Relaxed crystal structures

Hf3PtC (Cmcm), relaxed in r2SCAN:
{"group": "Cmcm", "cell": {"a": 3.321, "b": 11.567, "c": 8.852}, "sites": [["Hf", "4c", 0, 0.0563, 0.25], ["Hf", "8f", 0, 0.3718, 0.0588], ["Pt", "4c", 0, 0.747, 0.25], ["C", "4a", 0, 0, 0]]}

Ga3SiCN3 (Pmn21), relaxed in r2SCAN:
{"group": "Pmn2_1", "cell": {"a": 3.145, "b": 10.929, "c": 5.148}, "sites": [["Si", "2a", 0, 0.0413, 0], ["C", "2a", 0, 0.0305, 0.3666], ["Ga", "2a", 0, 0.201, 0.5124], ["N", "2a", 0, 0.1991, 0.8999], ["Ga", "2a", 0, 0.5416, 0.0227], ["N", "2a", 0, 0.5452, 0.4002], ["Ga", "2a", 0, 0.7123, 0.5227], ["N", "2a", 0, 0.7082, 0.9001]]}

Ba3Co(CN)3 (P63/m), relaxed in r2SCAN:
{"group": "P6_3/m", "cell": {"a": 9.069, "c": 5.775}, "sites": [["Ba", "6h", 0.3775, 0.0691, 0.25], ["Co", "2c", "1/3", "2/3", 0.25], ["C", "6h", 0.156, 0.6941, 0.25], ["N", "6h", 0.0317, 0.7155, 0.25]]}
